Relaxed surfaces of Ni5ZnAl2 (Cmmm)

Miller indices refer to the conventional cell with roughly a = 6.8 Å, b = 7.4 Å, c = 3.7 Å. A slab's termination, or an adsorbate's site, needn't be the most stable one. Unless it was free, the lattice is the bulk crystal's, which may come from another functional.

A (221) slab (10 Al, 25 Ni and 5 Zn atoms), relaxed in r2SCAN:
40
Lattice="4.9623 0 0 0.4747 8.8577 0 0 0 22.3568" pbc="T T F"
Zn 3.197 7.158 6.903
Al 4.216 0.594 6.964
Al 1.75 4.882 7.079
Ni 4.26 4.945 7.119
Ni 0.727 7.171 7.142
Ni 1.687 0.496 7.21
Ni 0.518 2.727 7.164
Ni 2.987 2.747 7.177
Ni 4.234 8.039 9.028
Ni 0.244 1.371 9.149
Al 4.192 3.63 9.09
Ni 0.474 5.789 9.113
Ni 2.944 5.815 9.088
Zn 2.739 1.369 9.163
Ni 1.66 3.562 9.192
Al 1.726 7.961 9.196
Al 4.188 6.696 11.065
Ni 0 0 11.178
Ni 2.481 0 11.178
Ni 3.777 2.252 11.153
Ni 0.237 4.429 11.178
Zn 2.719 4.429 11.178
Ni 1.66 6.606 11.204
Al 1.249 2.161 11.292
Al 3.711 0.897 13.16
Ni 4.963 3.069 13.244
Ni 3.777 5.295 13.165
Zn 2.698 7.489 13.194
Ni 5.194 7.486 13.208
Ni 1.203 0.819 13.329
Ni 2.493 3.043 13.268
Al 1.245 5.228 13.267
Ni 3.75 8.362 15.147
Ni 4.71 1.687 15.215
Ni 1.177 3.913 15.238
Ni 2.45 6.111 15.18
Ni 4.919 6.131 15.193
Al 3.687 3.976 15.278
Al 1.221 8.264 15.393
Zn 2.24 1.699 15.454

A (110) slab (12 Al, 30 Ni and 6 Zn atoms), relaxed in r2SCAN:
48
Lattice="4.9623 0 0 0 7.3526 0 0 0 28.7986" pbc="T T F"
Zn 2.153 0 7.057
Ni 4.628 0 7.237
Ni 1.157 1.864 8.244
Ni 1.157 5.488 8.244
Al 3.656 1.946 8.295
Al 3.656 5.407 8.295
Ni 2.428 3.676 9.435
Ni 4.935 3.676 9.42
Ni 0.004 0 9.504
Ni 2.529 0 9.462
Al 1.252 1.823 10.611
Al 1.252 5.53 10.611
Ni 3.781 1.837 10.759
Ni 3.781 5.516 10.759
Ni 0.237 0 11.948
Zn 2.724 0 11.934
Ni 0.239 3.676 11.905
Zn 2.72 3.676 11.919
Ni 1.665 1.841 13.096
Ni 1.665 5.512 13.096
Al 4.196 1.844 13.268
Al 4.196 5.509 13.268
Ni 0.474 0 14.411
Ni 2.957 0 14.399
Ni 0.476 3.676 14.387
Ni 2.954 3.676 14.4
Al 1.716 1.833 15.531
Al 1.716 5.52 15.531
Ni 4.247 1.835 15.703
Ni 4.247 5.517 15.703
Ni 0.711 0 16.894
Zn 3.192 0 16.88
Ni 0.713 3.676 16.851
Zn 3.188 3.676 16.864
Ni 2.131 1.839 18.039
Ni 2.131 5.513 18.039
Al 4.659 1.854 18.188
Al 4.659 5.499 18.188
Ni 0.946 3.676 19.295
Ni 3.383 3.676 19.336
Ni 0.977 0 19.378
Ni 3.484 0 19.363
Al 2.256 1.73 20.504
Al 2.256 5.622 20.504
Ni 4.755 1.812 20.555
Ni 4.755 5.541 20.555
Ni 1.284 3.676 21.561
Zn 3.759 3.676 21.741

A (001) slab (6 Al, 15 Ni and 3 Zn atoms), relaxed in r2SCAN with the first 8 atoms held:
24
Lattice="4.9623 0 0 -0.4747 4.9395 0 0 0 23.1707" pbc="T T F"
Ni 0 0 10.666
Ni 2.481 0 10.666
Ni -0.237 2.47 10.666
Zn 2.244 2.47 10.666
Al 3.72 1.129 12.504
Ni 1.188 1.307 12.504
Ni 3.3 3.632 12.504
Al 0.768 3.811 12.504
Zn 2.244 2.47 6.841
Ni 0 0 7.105
Ni 2.481 0 7.117
Ni -0.237 2.47 7.117
Al 3.722 1.127 8.843
Ni 1.211 1.333 8.796
Ni 3.277 3.607 8.796
Al 0.766 3.812 8.843
Ni 2.481 0 14.345
Ni -0.237 2.47 14.345
Zn 2.244 2.47 14.302
Ni 0 0 14.394
Ni 1.226 1.349 16.113
Ni 3.262 3.591 16.113
Al 3.711 1.136 16.203
Al 0.776 3.803 16.203

A (010) slab (6 Al, 15 Ni and 3 Zn atoms), relaxed in r2SCAN with the first 8 atoms held:
24
Lattice="3.6763 0 0 0 6.6736 0 0 0 23.3203" pbc="T T F"
Al 1.838 3.337 10.663
Ni 0 1.668 10.821
Ni 0 5.005 10.821
Al 1.838 0 10.979
Ni 0 0 12.657
Ni 1.838 1.766 12.657
Zn 0 3.337 12.657
Ni 1.838 4.908 12.657
Al 1.838 0 6.983
Ni 0 1.591 7.226
Ni 0 5.083 7.226
Al 1.838 3.337 7.28
Ni 0 3.337 8.941
Zn 0 0 9.028
Ni 1.838 1.583 8.991
Ni 1.838 5.09 8.991
Al 1.838 0 14.345
Ni 0 1.646 14.51
Ni 0 5.028 14.51
Al 1.838 3.337 14.605
Ni 1.838 1.579 16.187
Ni 0 3.337 16.22
Ni 1.838 5.095 16.187
Zn 0 0 16.462
